Relaxed structures from a DFT study of C on Si's site near the interface of nitrided SiO2 on 4H-SiC(11-20)

They can include metastable forms and reference structures, such as a clean host or a free molecule. Learned potentials proposed many of the starting structures, and made any amorphous part.

A periodic cell (C69H4N12O60Si106, charge -2), relaxed in HSE06:
251
Lattice="10.6618 0 0 0 10.0772 0 0.2082 1.0451 27.3764" pbc="T T T"
Si 2.643 0.151 0.632
C 2.743 2.107 0.597
Si 10.014 5.389 0.636
N 10.155 7.023 0.64
Si 0.955 2.816 0.673
Si 0.95 7.756 0.723
C 6.309 9.669 0.747
Si 8.027 0.319 0.817
Si 6.299 2.838 0.831
Si 4.642 5.274 0.833
Si 6.305 7.805 0.803
N 1.032 9.559 0.846
N 0.914 4.549 0.867
N 6.261 4.599 0.939
N 7.86 2.086 0.964
N 4.733 7.011 1.001
C 10.676 2.05 2.146
C 8.962 4.644 2.101
Si 0.04 0.13 2.165
Si 5.372 0.259 2.231
Si 3.588 2.742 2.225
Si 8.911 2.757 2.204
C 3.597 4.632 2.245
Si 1.822 5.255 2.191
Si 7.238 5.331 2.217
C 1.9 7.132 2.22
Si 3.669 7.734 2.243
C 3.624 9.645 2.151
C 5.347 2.143 2.272
C 7.34 7.254 2.26
C 8.925 9.544 2.256
C 8.569 8.076 2.854
C 9.712 7.261 3.636
Si 2.701 0.207 3.71
C 2.676 2.114 3.738
Si 0.891 2.74 3.711
C 0.91 4.648 3.739
Si 9.792 5.337 3.657
Si 0.891 7.781 3.684
C 0.93 9.67 3.746
Si 8.055 0.184 3.761
C 8.05 2.14 3.777
Si 6.28 2.776 3.775
C 6.293 4.675 3.766
Si 4.505 5.293 3.772
C 4.524 7.184 3.808
Si 6.355 7.836 3.761
C 6.25 9.717 3.766
Si 8.887 7.845 5.195
Si 0.04 0.24 5.274
Si 5.366 0.252 5.277
C 5.36 2.148 5.303
C 10.698 2.136 5.28
Si 3.581 2.759 5.271
Si 8.924 2.777 5.277
C 3.586 4.646 5.295
C 8.934 4.673 5.256
Si 1.801 5.277 5.261
Si 7.156 5.296 5.292
C 1.781 7.17 5.264
C 7.145 7.172 5.322
Si 3.58 7.796 5.277
C 3.588 9.69 5.28
C 8.938 9.717 5.323
C 2.696 2.138 6.827
C 8.028 2.154 6.835
Si 0.92 2.765 6.802
Si 6.251 2.771 6.819
C 0.922 4.652 6.818
C 6.253 4.654 6.834
Si 4.477 5.285 6.814
Si 9.811 5.306 6.786
C 4.47 7.18 6.835
C 9.803 7.191 6.802
Si 0.908 7.799 6.792
Si 6.252 7.805 6.811
C 0.93 9.69 6.829
C 6.256 9.698 6.825
Si 2.698 10.32 6.807
Si 8.038 10.335 6.818
C 8.922 4.659 8.348
Si 1.81 5.286 8.335
Si 7.147 5.292 8.344
C 1.815 7.18 8.342
Si 8.927 7.804 8.323
Si 5.367 10.327 8.341
C 5.359 2.143 8.36
C 10.693 2.14 8.355
Si 3.584 2.766 8.352
Si 8.918 2.771 8.352
C 3.586 4.654 8.361
C 7.148 7.183 8.353
Si 3.588 7.805 8.35
C 3.59 9.695 8.362
C 8.924 9.696 8.366
Si 10.699 10.322 8.353
C 2.692 2.141 9.91
C 8.024 2.143 9.906
Si 0.913 2.76 9.882
Si 6.248 2.77 9.875
C 0.92 4.65 9.885
C 6.256 4.659 9.892
Si 4.482 5.289 9.877
Si 9.807 5.285 9.872
C 4.493 7.185 9.899
C 9.821 7.179 9.877
Si 0.936 7.8 9.865
Si 6.27 7.808 9.869
C 0.93 9.691 9.917
C 6.261 9.696 9.881
Si 2.704 10.322 9.892
Si 8.039 10.325 9.885
C 10.686 2.134 11.429
C 5.364 2.154 11.415
Si 3.575 2.771 11.438
Si 8.903 2.753 11.441
C 8.908 4.648 11.431
C 3.603 4.663 11.423
Si 1.817 5.274 11.401
Si 7.136 5.293 11.414
C 1.835 7.181 11.398
C 7.164 7.189 11.406
Si 3.616 7.805 11.428
Si 8.951 7.806 11.399
C 3.596 9.702 11.447
C 8.926 9.698 11.435
Si 5.383 10.33 11.397
Si 10.702 10.314 11.456
Si 9.832 5.29 12.927
C 9.879 7.176 12.937
Si 0.985 7.794 12.944
C 6.282 9.698 12.943
C 2.649 2.149 13.028
C 8.003 2.132 13.027
Si 0.874 2.725 12.985
Si 6.234 2.775 12.957
C 0.916 4.63 12.954
C 6.252 4.666 13
Si 4.466 5.294 12.971
C 4.543 7.177 13.001
Si 6.31 7.802 12.951
Si 2.693 10.342 12.983
Si 8.061 10.303 12.991
C 0.939 9.683 13.067
N 5.208 2.148 14.241
N 2.004 7.111 14.214
N 10.559 2.009 14.305
N 3.477 4.631 14.293
N 7.316 7.144 14.254
N 9.001 9.583 14.336
Si 5.334 10.464 14.349
Si 3.629 2.88 14.445
Si 1.869 5.377 14.374
Si 7.234 5.388 14.432
Si 8.929 7.819 14.405
Si 8.979 2.772 14.507
C 8.989 4.675 14.521
Si 3.576 7.827 14.452
C 3.638 9.693 14.463
Si 10.587 10.336 14.543
H 3.128 10.048 15.367
O 6.324 10.129 15.576
O 0.91 5.165 15.699
O 9.631 7.114 15.721
H 8.409 2.289 15.784
O 6.46 4.944 15.785
Si 9.973 5.508 15.881
O 4.156 7.333 15.892
O 3.147 2.533 15.986
O 0.434 9.927 16.075
O 4.157 4.684 17.115
Si 5.737 5.057 17.2
Si 6.379 10.016 17.152
Si 3.345 3.321 17.401
O 9.555 5.066 17.383
Si 4.623 7.598 17.407
O 5.119 9.121 17.609
O 7.745 9.323 17.593
O 5.829 6.571 17.739
Si 0.534 9.974 17.706
O 6.415 1.409 17.768
O 1.924 3.567 18.097
O 0.434 1.435 18.154
O 6.413 4.006 18.215
O 1.941 9.4 18.262
O 4.24 2.51 18.491
O 3.426 7.325 18.453
O 10.063 9.158 18.539
Si 5.846 2.576 18.697
Si 0.966 2.663 19.038
Si 9.889 5.026 18.959
Si 8.518 9.284 19.003
O 0.453 6.034 19.301
Si 2.744 8.489 19.339
O 10.327 3.539 19.413
O 7.902 8.026 19.8
O 8.633 5.501 19.867
O 8.273 10.598 19.922
O 3.94 9.295 20.055
O 6.34 2.358 20.199
O 1.806 2.188 20.325
O 1.798 7.879 20.499
Si 0.669 6.759 20.739
Si 8.447 6.854 20.76
Si 7.224 1.223 20.948
O 9.915 7.393 21.206
O 6.151 10.17 21.403
Si 4.577 9.771 21.46
O 3.749 1.021 21.816
Si 2.365 1.835 21.793
O 1.03 5.674 21.879
O 7.485 6.584 22.007
O 8.073 1.958 22.105
O 1.203 0.974 22.52
O 4.394 8.572 22.512
O 2.716 3.151 22.664
O 9.718 4.067 22.665
O 7.039 4.198 22.937
Si 8.353 3.247 23.066
Si 0.201 5.131 23.175
Si 6.877 5.777 23.298
O 5.344 6.305 23.534
Si 5.033 7.893 23.837
O 10.185 6.34 23.955
O 6.507 8.482 24.045
Si 1.071 10.844 24.13
Si 2.37 3.402 24.234
O 1.26 4.554 24.229
O 10.188 10.715 24.498
O 8.6 2.735 24.576
O 1.993 9.613 24.559
O 7.727 5.95 24.655
O 1.679 2.082 24.84
O 7.62 10.471 25.013
O 3.641 3.762 25.13
O 8.933 8.191 25.102
O 4.128 8.305 25.105
Si 9.141 6.592 25.163
Si 7.494 8.888 25.249
Si 8.926 1.3 25.256
Si 2.973 9.224 25.8
O 9.563 5.931 26.556
O 3.47 10.57 26.609
Si 4.071 3.99 26.683
O 6.922 8.409 26.659
O 9.161 1.294 26.832
H 0.454 3.528 26.8
O 2.142 8.365 26.839
O 5.624 3.472 26.87
O 4.162 5.616 26.889
H 5.994 11.041 27.22

A periodic cell (C69H4N12O60Si106, charge +2), relaxed in HSE06:
251
Lattice="10.6618 0 0 0 10.0772 0 0.2082 1.0451 27.3764" pbc="T T T"
Si 2.623 0.187 0.588
C 2.708 2.158 0.56
Si 0.919 2.899 0.639
Si 7.99 0.405 0.682
Si 6.234 7.862 0.68
C 6.28 9.721 0.688
Si 6.271 2.867 0.789
Si 4.628 5.288 0.788
Si 9.882 5.413 0.769
Si 0.889 7.928 0.846
N 7.858 2.144 0.929
N 6.255 4.625 0.914
N 0.819 4.69 0.89
N 4.708 7.039 0.948
N 0.992 9.646 0.873
N 9.83 7.304 1.207
C 8.796 7.97 1.813
C 10.677 2.1 2.14
C 7.431 7.286 2.095
C 8.93 9.502 2.096
C 3.614 9.666 2.116
Si 0.046 0.204 2.18
Si 5.366 0.282 2.193
C 5.345 2.16 2.243
Si 3.578 2.752 2.195
Si 8.909 2.753 2.198
C 3.591 4.654 2.217
C 8.943 4.662 2.185
Si 1.823 5.268 2.215
Si 7.213 5.324 2.197
C 1.867 7.156 2.221
Si 3.675 7.766 2.199
Si 2.731 0.22 3.705
Si 8.05 0.195 3.713
C 2.703 2.108 3.719
C 8.071 2.106 3.74
Si 0.928 2.712 3.73
C 6.311 4.688 3.743
C 4.564 7.178 3.74
Si 6.351 7.828 3.711
C 0.934 9.68 3.741
C 6.276 9.695 3.716
Si 6.28 2.767 3.753
C 0.97 4.603 3.757
Si 9.86 5.18 3.791
Si 4.512 5.274 3.759
Si 1.045 7.816 3.779
C 10.018 7.052 4.057
Si 0.069 0.225 5.296
Si 5.399 0.243 5.273
C 0.057 2.109 5.276
C 5.395 2.137 5.276
Si 3.612 2.741 5.274
Si 8.94 2.709 5.3
C 3.631 4.631 5.282
C 8.938 4.598 5.295
Si 1.857 5.238 5.298
Si 7.175 5.267 5.297
C 1.893 7.144 5.3
C 7.184 7.168 5.259
Si 3.676 7.797 5.284
Si 8.907 7.831 5.322
C 3.622 9.68 5.251
C 8.946 9.684 5.26
C 2.729 2.118 6.809
C 8.051 2.116 6.827
Si 0.955 2.733 6.824
Si 6.277 2.75 6.826
C 0.961 4.622 6.819
C 6.289 4.639 6.819
Si 9.85 5.229 6.827
Si 4.512 5.261 6.83
C 9.881 7.13 6.784
C 4.521 7.158 6.819
Si 0.99 7.785 6.826
Si 6.285 7.794 6.815
C 0.958 9.666 6.818
C 6.281 9.677 6.798
Si 2.735 10.305 6.815
Si 8.05 10.312 6.824
C 5.39 2.124 8.343
C 10.724 2.114 8.348
C 1.859 7.154 8.344
C 7.185 7.159 8.325
C 3.62 9.674 8.345
C 8.955 9.669 8.337
Si 5.394 10.31 8.35
Si 3.615 2.744 8.365
Si 8.948 2.737 8.372
C 3.621 4.633 8.35
C 8.952 4.627 8.353
Si 1.847 5.257 8.364
Si 7.179 5.264 8.361
Si 3.631 7.787 8.365
Si 8.941 7.793 8.357
Si 0.072 10.3 8.374
C 2.723 2.12 9.899
C 8.053 2.119 9.896
Si 0.945 2.736 9.902
Si 6.277 2.749 9.886
C 0.952 4.625 9.884
C 6.287 4.638 9.883
Si 4.513 5.266 9.893
Si 9.839 5.252 9.899
C 9.859 7.15 9.852
C 4.526 7.163 9.887
Si 0.974 7.782 9.885
Si 6.297 7.789 9.879
C 0.959 9.669 9.909
C 6.29 9.675 9.864
Si 2.735 10.303 9.905
Si 8.064 10.305 9.896
C 5.393 2.134 11.405
C 10.714 2.113 11.424
C 3.631 4.643 11.417
C 8.935 4.626 11.431
Si 1.847 5.252 11.424
Si 7.163 5.271 11.432
C 1.866 7.159 11.393
C 7.193 7.168 11.39
Si 3.646 7.785 11.443
Si 8.973 7.789 11.41
C 3.625 9.682 11.437
C 8.954 9.677 11.419
Si 5.41 10.312 11.408
Si 8.932 2.73 11.457
Si 3.604 2.751 11.452
Si 10.731 10.295 11.473
Si 9.856 5.269 12.948
C 9.905 7.156 12.918
C 6.309 9.68 12.935
C 2.677 2.132 13.02
C 8.031 2.115 13.022
Si 0.901 2.706 12.999
Si 6.261 2.758 12.967
C 0.941 4.61 12.956
C 6.278 4.649 12.999
Si 4.493 5.277 12.985
C 4.568 7.16 12.996
Si 1.011 7.778 12.954
Si 6.333 7.786 12.959
Si 2.719 10.326 12.992
Si 8.084 10.288 12.999
C 0.963 9.665 13.062
N 5.23 2.128 14.228
N 2.03 7.091 14.202
N 7.344 7.125 14.238
N 10.582 1.99 14.298
N 3.498 4.613 14.282
N 9.027 9.565 14.317
Si 1.892 5.36 14.392
Si 8.949 7.808 14.406
Si 5.36 10.445 14.362
Si 9.006 2.757 14.523
Si 3.653 2.864 14.458
C 9.011 4.661 14.532
Si 7.254 5.371 14.455
Si 3.599 7.812 14.466
C 3.662 9.676 14.459
Si 10.61 10.32 14.561
H 3.155 10.032 15.366
O 6.354 10.108 15.575
O 0.926 5.152 15.7
O 9.668 7.11 15.701
H 8.424 2.257 15.784
O 6.467 4.942 15.792
Si 9.994 5.504 15.906
O 4.169 7.313 15.893
O 3.153 2.52 15.978
O 0.44 9.899 16.078
O 4.154 4.679 17.09
Si 5.732 5.052 17.213
Si 6.371 10.016 17.163
Si 3.328 3.328 17.397
O 9.551 5.103 17.404
Si 4.617 7.592 17.422
O 5.106 9.119 17.597
O 7.741 9.344 17.617
Si 0.523 9.979 17.719
O 6.378 1.417 17.759
O 5.822 6.566 17.751
O 1.889 3.588 18.05
O 0.4 1.454 18.107
O 6.398 4 18.231
O 1.933 9.426 18.283
O 4.203 2.52 18.5
O 3.405 7.332 18.453
O 10.054 9.179 18.569
Si 5.81 2.573 18.702
Si 0.929 2.684 18.986
Si 9.857 5.041 18.99
Si 8.508 9.308 19.029
Si 2.73 8.495 19.346
O 10.293 3.544 19.407
O 0.425 6.034 19.358
O 7.892 8.046 19.823
O 8.601 5.511 19.909
O 8.243 10.607 19.971
O 3.939 9.283 20.072
O 6.278 2.336 20.213
O 1.785 2.207 20.268
O 1.778 7.9 20.516
Si 0.651 6.787 20.773
Si 8.423 6.878 20.78
Si 7.174 1.226 20.972
O 9.888 7.389 21.272
Si 4.535 9.793 21.474
O 6.118 10.168 21.482
Si 2.34 1.864 21.721
O 3.722 1.061 21.803
O 1.028 5.735 21.958
O 8.004 2.008 22.137
O 7.449 6.658 22.052
O 1.171 0.999 22.457
O 2.653 3.181 22.621
O 4.237 8.635 22.573
O 9.635 4.172 22.677
Si 8.279 3.325 23.041
O 6.959 4.267 22.979
Si 10.826 5.168 23.2
Si 6.81 5.846 23.303
O 5.276 6.353 23.583
Si 4.847 7.908 23.864
Si 0.996 10.87 24.038
O 10.209 6.359 24.088
O 6.27 8.605 24.13
Si 2.317 3.387 24.179
O 1.174 4.502 24.266
O 10.104 10.8 24.406
O 1.787 9.565 24.537
O 8.537 2.846 24.585
O 7.667 6.049 24.69
O 1.691 2.036 24.815
O 8.854 8.333 24.96
O 7.525 10.581 25.021
O 3.591 3.77 25.095
Si 9.065 6.741 25.116
Si 8.864 1.387 25.162
O 3.871 8.181 25.161
Si 7.4 8.993 25.163
Si 2.714 9.142 25.771
Si 4.045 4.021 26.607
O 6.98 8.438 26.628
O 3.314 10.428 26.641
O 9.463 6.365 26.671
O 9.157 1.331 26.762
O 5.594 3.499 26.848
H 0.374 3.668 26.782
O 1.684 8.398 26.827
O 4.136 5.644 26.864
H 5.946 11.102 27.172

A periodic cell (C137H8N24O120Si213, charge +1, net moment 1 μB), relaxed in HSE06:
502
Lattice="10.6618 10.0772 0 -10.6618 10.0772 0 0.2082 1.0451 27.3764" pbc="T T T"
Si 0.938 2.861 0.648
Si -8.029 10.252 0.609
Si 2.617 10.258 0.606
C -7.937 12.21 0.572
C 2.699 12.232 0.577
Si -0.716 5.382 0.681
Si -4.463 7.818 0.737
Si 6.226 7.855 0.68
C -4.363 9.695 0.718
C 6.276 9.712 0.691
Si -2.648 10.481 0.739
Si 7.982 10.476 0.696
Si 0.922 12.999 0.658
Si 4.623 5.286 0.802
Si 0.944 7.841 0.781
Si -4.386 12.942 0.8
Si 6.25 12.927 0.799
Si 4.586 15.362 0.794
Si -0.785 15.497 0.778
N -4.457 4.599 0.914
N 0.866 4.622 0.864
N -6.04 7.036 0.921
N -0.638 7.129 0.916
N -9.67 9.645 0.876
N 1.001 9.604 0.865
N -2.805 12.235 0.931
N 7.839 12.208 0.929
N -4.411 14.702 0.916
N 0.818 14.789 0.889
Si 0.874 18.001 0.85
N 4.706 7.036 0.956
N -0.852 17.387 1.149
C -1.864 18.039 1.803
C 0.007 2.091 2.143
C -1.732 4.659 2.125
C 7.426 7.284 2.08
C 8.928 9.498 2.091
C -7.049 9.66 2.132
C 3.614 9.663 2.128
C 0.04 12.212 2.146
Si 0.043 0.2 2.191
Si -1.76 2.771 2.184
C 3.595 4.645 2.225
Si -3.5 5.279 2.209
Si 1.823 5.265 2.203
C 1.897 7.148 2.219
C -3.453 7.167 2.167
Si -7.019 7.754 2.211
Si -1.675 7.794 2.189
Si 3.668 7.759 2.218
C -1.699 9.7 2.165
Si -5.286 10.346 2.211
Si 0.075 10.315 2.181
Si 5.361 10.349 2.204
Si -7.077 12.824 2.209
Si -1.751 12.839 2.205
Si 3.567 12.827 2.213
C -1.724 14.74 2.181
C 3.568 14.726 2.23
Si -3.449 15.403 2.198
Si 1.805 15.358 2.232
C 1.842 17.24 2.228
C -5.312 12.232 2.254
C 5.333 12.225 2.255
Si 0.91 2.739 3.727
C 0.937 4.633 3.743
Si -0.838 5.275 3.724
Si -4.362 7.795 3.738
Si 6.355 7.825 3.723
C -9.735 9.679 3.75
C -4.378 9.689 3.732
C 0.94 9.683 3.743
C 6.278 9.695 3.725
Si -7.945 10.298 3.714
Si -2.594 10.319 3.742
Si 2.72 10.29 3.717
Si 8.056 10.269 3.721
C -7.973 12.194 3.726
C 2.696 12.186 3.736
C 8.068 12.186 3.738
Si 0.926 12.813 3.739
C -4.358 14.777 3.749
C -4.376 4.649 3.764
Si 4.507 5.283 3.763
C -6.15 7.171 3.767
C -0.822 7.177 3.751
C 4.566 7.183 3.754
Si 0.968 7.788 3.753
C -2.6 12.223 3.765
Si 6.271 12.83 3.767
Si -4.383 12.859 3.763
C 0.952 14.698 3.77
Si -0.819 15.312 3.785
Si 4.494 15.346 3.771
Si 0.991 17.874 3.793
C -0.7 17.154 3.969
Si 0.059 0.234 5.294
C 0.05 2.123 5.278
Si -1.723 2.744 5.285
C -1.723 4.636 5.264
C 3.613 4.642 5.284
Si -3.495 5.276 5.293
Si 1.833 5.267 5.28
C -3.483 7.171 5.275
C 1.861 7.165 5.277
C 7.191 7.178 5.271
Si -7.023 7.796 5.303
Si -1.707 7.793 5.285
Si 3.642 7.795 5.287
C -7.047 9.687 5.262
C -1.716 9.682 5.279
C 3.618 9.681 5.263
C 8.945 9.678 5.269
Si -5.265 10.321 5.273
Si 0.062 10.307 5.288
Si 5.392 10.315 5.28
C -5.277 12.221 5.283
C 0.05 12.2 5.283
C 5.384 12.205 5.291
Si -7.061 12.829 5.274
Si -1.724 12.819 5.31
Si 3.603 12.821 5.282
C -1.725 14.702 5.302
C 3.612 14.71 5.297
Si 1.839 15.34 5.303
Si -3.488 15.361 5.3
C 1.871 17.24 5.311
Si -1.712 17.877 5.327
Si 0.943 2.753 6.817
C -4.382 4.644 6.825
C 0.946 4.64 6.815
Si -0.828 5.271 6.81
Si 4.501 5.273 6.825
C -6.145 7.169 6.832
C -0.817 7.165 6.812
C 4.513 7.169 6.824
Si -4.373 7.795 6.815
Si 0.961 7.788 6.815
Si 6.284 7.797 6.814
C -9.713 9.679 6.827
C -4.384 9.685 6.808
C 0.951 9.677 6.824
C 6.28 9.682 6.809
Si -7.937 10.315 6.815
Si -2.606 10.311 6.822
Si 2.724 10.31 6.815
Si 8.053 10.317 6.818
C -7.943 12.208 6.815
C -2.616 12.202 6.836
C 2.719 12.203 6.82
C 8.05 12.207 6.822
Si -4.389 12.836 6.826
Si 0.943 12.825 6.823
Si 6.273 12.834 6.825
C -4.383 14.726 6.824
C 0.946 14.715 6.83
Si -0.826 15.346 6.835
Si 4.505 15.349 6.831
C -0.815 17.242 6.846
Si 0.961 17.868 6.835
C -1.718 4.641 8.349
C -3.481 7.171 8.341
C 1.847 7.167 8.344
C 7.177 7.171 8.34
Si -5.272 10.317 8.347
Si 5.389 10.317 8.348
C -5.281 12.211 8.349
C 5.383 12.209 8.35
C 0.055 2.128 8.352
Si -1.721 2.753 8.363
C 3.61 4.644 8.354
Si -3.491 5.277 8.357
Si 1.834 5.273 8.353
Si -7.039 7.795 8.366
Si -1.706 7.79 8.35
Si 3.62 7.794 8.361
C -7.049 9.685 8.353
C -1.713 9.679 8.353
C 3.614 9.683 8.353
C 8.947 9.683 8.351
Si 0.062 10.309 8.369
C 0.054 12.203 8.356
Si -7.055 12.832 8.362
Si -1.723 12.827 8.372
Si 3.608 12.831 8.364
C -1.72 14.716 8.363
C 3.611 14.72 8.359
Si 1.837 15.349 8.365
Si -3.493 15.354 8.361
C 1.849 17.244 8.357
Si -1.712 17.872 8.369
Si 0.061 20.39 8.372
Si 0.936 2.749 9.896
C -4.384 4.648 9.889
C 0.943 4.638 9.885
Si -0.833 5.269 9.891
Si 4.502 5.277 9.89
C -6.143 7.174 9.898
C -0.814 7.164 9.877
C 4.516 7.174 9.894
Si -4.368 7.797 9.877
Si 0.962 7.789 9.881
Si 6.29 7.797 9.878
C -9.711 9.68 9.917
C -4.379 9.685 9.871
C 0.952 9.679 9.914
C 6.283 9.684 9.872
Si -7.935 10.313 9.903
Si -2.602 10.313 9.893
Si 2.727 10.311 9.903
Si 8.059 10.316 9.894
C -7.948 12.208 9.903
C -2.617 12.206 9.905
C 2.715 12.207 9.905
C 8.046 12.209 9.899
Si -4.393 12.836 9.885
Si 0.936 12.825 9.899
Si 6.27 12.837 9.884
C -4.386 14.725 9.891
C 0.942 14.714 9.892
Si -0.834 15.346 9.902
Si 4.504 15.354 9.892
C -0.815 17.242 9.889
Si 0.962 17.867 9.89
C 0.044 2.124 11.427
C -1.735 4.636 11.432
C 3.622 4.653 11.421
Si -3.506 5.282 11.428
Si 1.837 5.263 11.417
C -3.476 7.178 11.4
C 1.857 7.17 11.398
C 7.184 7.178 11.402
Si -7.024 7.795 11.442
Si -1.69 7.795 11.411
Si 3.637 7.794 11.44
C -7.046 9.692 11.443
C -1.716 9.687 11.429
C 3.617 9.692 11.443
C 8.945 9.688 11.43
Si -5.259 10.32 11.404
Si 5.403 10.32 11.405
C -5.278 12.221 11.41
C 0.044 12.2 11.429
C 5.385 12.221 11.41
Si -7.067 12.838 11.448
Si 3.596 12.838 11.448
C -1.736 14.713 11.44
C 3.623 14.73 11.423
Si 1.838 15.34 11.422
Si -3.508 15.359 11.431
C 1.858 17.247 11.405
Si -1.692 17.873 11.42
Si -1.739 2.742 11.452
Si 0.06 10.304 11.468
Si -1.74 12.818 11.456
Si 0.06 20.382 11.471
Si -0.815 5.281 12.943
C -0.765 7.167 12.935
C -4.362 9.69 12.939
C 6.301 9.689 12.94
Si -0.815 15.357 12.949
C -0.765 17.244 12.942
Si 0.892 2.716 12.995
C 0.932 4.62 12.957
Si 4.483 5.286 12.983
C -6.101 7.169 13.002
C 4.56 7.169 13.001
Si -4.335 7.794 12.958
Si 1.002 7.785 12.953
Si 6.326 7.794 12.96
Si -7.952 10.335 12.99
Si -2.586 10.296 12.996
Si 2.71 10.334 12.99
Si 8.077 10.297 12.999
C -7.995 12.219 13.023
C -2.641 12.201 13.027
C 2.668 12.218 13.024
C 8.022 12.201 13.025
Si -4.41 12.845 12.966
Si 0.892 12.793 12.996
Si 6.253 12.845 12.965
C -4.394 14.735 13.005
C 0.933 14.697 12.962
C 6.269 14.735 13.001
Si 4.484 15.364 12.983
Si 1.002 17.863 12.958
C 0.955 9.674 13.065
C 0.955 19.752 13.068
N -3.328 7.136 14.247
N 2.021 7.102 14.211
N -5.44 12.216 14.234
N 5.223 12.215 14.235
N 2.022 17.179 14.215
N -0.087 2.001 14.303
N 3.49 4.623 14.289
N -1.646 9.575 14.326
N 9.018 9.576 14.331
N -0.087 12.077 14.302
N 3.492 14.7 14.29
N -3.329 17.212 14.251
Si -3.416 5.382 14.447
Si 1.882 5.37 14.388
Si -1.719 7.814 14.409
Si -5.312 10.455 14.356
Si 5.35 10.455 14.357
Si 1.885 15.447 14.391
Si -1.719 17.892 14.416
Si -1.666 2.766 14.518
C -1.661 4.669 14.529
Si -7.069 7.821 14.463
Si 3.591 7.82 14.462
C -7.008 9.686 14.462
C 3.654 9.685 14.462
Si -1.666 12.841 14.521
Si -7.018 12.95 14.453
Si 3.645 12.95 14.453
C -1.659 14.745 14.535
Si -3.415 15.457 14.452
Si -0.063 10.328 14.552
Si -0.06 20.407 14.558
H -7.517 10.041 15.367
H 3.145 10.041 15.367
O -4.323 10.121 15.577
O 6.341 10.117 15.577
O 0.917 5.162 15.702
O -1.013 7.115 15.718
O 0.921 15.238 15.706
O -1.014 17.191 15.724
O -4.201 4.95 15.791
H -2.241 12.345 15.788
H 8.419 12.348 15.785
O -4.195 15.021 15.798
Si -0.68 5.509 15.897
O -6.495 7.327 15.897
O 4.165 7.326 15.897
Si -0.676 15.585 15.902
O -7.513 12.606 15.981
O 3.148 12.606 15.98
O 0.43 9.91 16.075
O 0.439 19.992 16.082
O 4.153 4.686 17.1
O 4.15 14.764 17.102
Si -4.293 10.025 17.159
Si 6.374 10.019 17.159
Si -4.931 15.134 17.213
Si 5.729 15.137 17.208
O -1.123 5.087 17.393
Si -6.044 7.601 17.42
Si 4.619 7.598 17.42
Si -7.334 13.409 17.396
Si 3.331 13.407 17.396
O -1.105 15.164 17.404
O -5.551 9.126 17.609
O 5.113 9.123 17.609
O 7.744 9.339 17.608
O -2.92 9.351 17.605
Si 0.517 9.981 17.709
Si 0.526 20.063 17.718
O -4.842 6.572 17.754
O 5.822 6.571 17.753
O -4.279 11.499 17.764
O 6.394 11.494 17.763
O 0.402 1.456 18.129
O 1.893 3.59 18.059
O 0.404 11.529 18.12
O 1.899 13.66 18.07
O -4.267 14.084 18.237
O 6.4 14.083 18.223
O -8.725 9.435 18.288
O 1.926 9.418 18.264
O 3.412 7.336 18.457
O -6.457 12.599 18.499
O 4.214 12.594 18.492
O 3.408 17.418 18.455
O -0.611 9.179 18.563
O -0.604 19.254 18.564
Si -4.851 12.655 18.705
Si 5.819 12.655 18.695
Si 0.935 2.69 19.001
Si -0.808 5.044 18.975
Si -2.158 9.307 19.018
Si 8.511 9.302 19.019
Si 0.94 12.752 19.003
Si -0.789 15.112 18.985
O 0.417 6.051 19.323
Si -7.926 8.503 19.349
Si 2.723 8.501 19.336
O 0.437 16.112 19.347
O -0.362 3.555 19.412
O -0.353 13.621 19.421
O -2.78 8.046 19.806
O -2.767 18.117 19.815
O -2.062 5.514 19.896
O -2.047 15.585 19.898
O -2.42 10.607 19.959
O 8.246 10.604 19.955
O -6.718 9.286 20.08
O 3.917 9.313 20.056
O -4.38 12.417 20.215
O 6.292 12.427 20.205
O -8.871 12.297 20.283
O 1.79 12.266 20.284
O 1.774 7.901 20.504
O 1.783 17.98 20.514
Si 0.642 6.787 20.749
Si -2.246 6.879 20.768
Si -2.23 16.948 20.772
Si 0.657 16.863 20.766
Si -3.48 11.306 20.97
Si 7.179 11.305 20.957
O -0.778 7.399 21.242
O -0.766 17.473 21.253
O 6.113 10.173 21.443
Si -6.118 9.794 21.484
Si 4.534 9.791 21.461
O -4.535 10.171 21.478
Si -8.313 11.948 21.739
Si 2.33 11.927 21.75
O -6.93 11.143 21.8
O 3.714 11.121 21.832
O 1.015 5.713 21.909
O 1.029 15.809 21.944
O -3.224 6.656 22.03
O -3.196 16.705 22.037
O -2.634 12.083 22.119
O 8.009 12.069 22.125
O 4.286 8.6 22.528
O -9.48 11.079 22.466
O 1.156 11.069 22.478
O -1.016 4.134 22.645
O -6.406 8.639 22.579
O 2.644 13.248 22.637
O -7.992 13.262 22.635
O -1.003 14.237 22.692
O 6.96 14.334 22.922
Si -2.383 3.315 23.027
O -3.67 14.325 22.995
Si -2.352 13.377 23.058
Si 0.156 5.156 23.165
Si 0.176 15.254 23.205
Si -3.86 5.832 23.283
Si -3.82 15.907 23.31
O -5.396 6.342 23.554
O 5.308 6.341 23.573
Si 4.928 7.915 23.831
Si -5.808 7.899 23.878
O -0.497 6.359 23.994
O 6.378 8.575 24.034
Si -9.664 10.879 24.054
Si 1.007 10.855 24.07
O -0.448 16.458 24.063
Si 2.319 3.405 24.194
O 1.175 4.523 24.239
O -4.38 8.57 24.154
Si 2.313 13.469 24.201
O 1.202 14.619 24.268
O -0.538 10.725 24.45
O 10.102 10.818 24.399
O -8.864 9.58 24.543
O 1.89 9.599 24.531
O -2.091 12.862 24.577
O 8.521 12.924 24.57
O -3.005 6.001 24.66
O -2.962 16.125 24.684
O -8.982 12.133 24.817
O 1.64 12.14 24.825
O -1.818 8.261 25.023
O -3.115 10.526 25.036
O 7.526 10.58 24.995
O -1.778 18.416 25.003
Si -1.594 6.666 25.112
O 4.009 8.263 25.132
O 3.593 13.822 25.106
O -7.074 13.859 25.108
Si -1.571 16.82 25.132
O -6.805 8.172 25.151
Si -3.263 8.941 25.221
Si 7.419 8.991 25.157
Si -1.781 11.411 25.2
Si 8.857 11.471 25.167
Si -7.946 9.142 25.789
Si 2.839 9.195 25.766
O -1.147 6.145 26.584
O 6.926 8.448 26.594
O -7.345 10.429 26.642
O 3.38 10.508 26.623
Si -6.614 14.093 26.632
Si 4.032 14.078 26.631
O -3.728 8.402 26.665
O -1.179 16.41 26.661
H 0.41 3.596 26.788
O 1.901 8.38 26.803
O -1.505 11.409 26.787
O 9.142 11.407 26.758
H 0.384 13.763 26.795
O 1.672 18.48 26.821
O 4.137 5.64 26.87
O -5.062 13.576 26.85
O 5.579 13.551 26.851
O 4.107 15.702 26.864
H -4.688 11.08 27.199
H 5.933 11.103 27.186
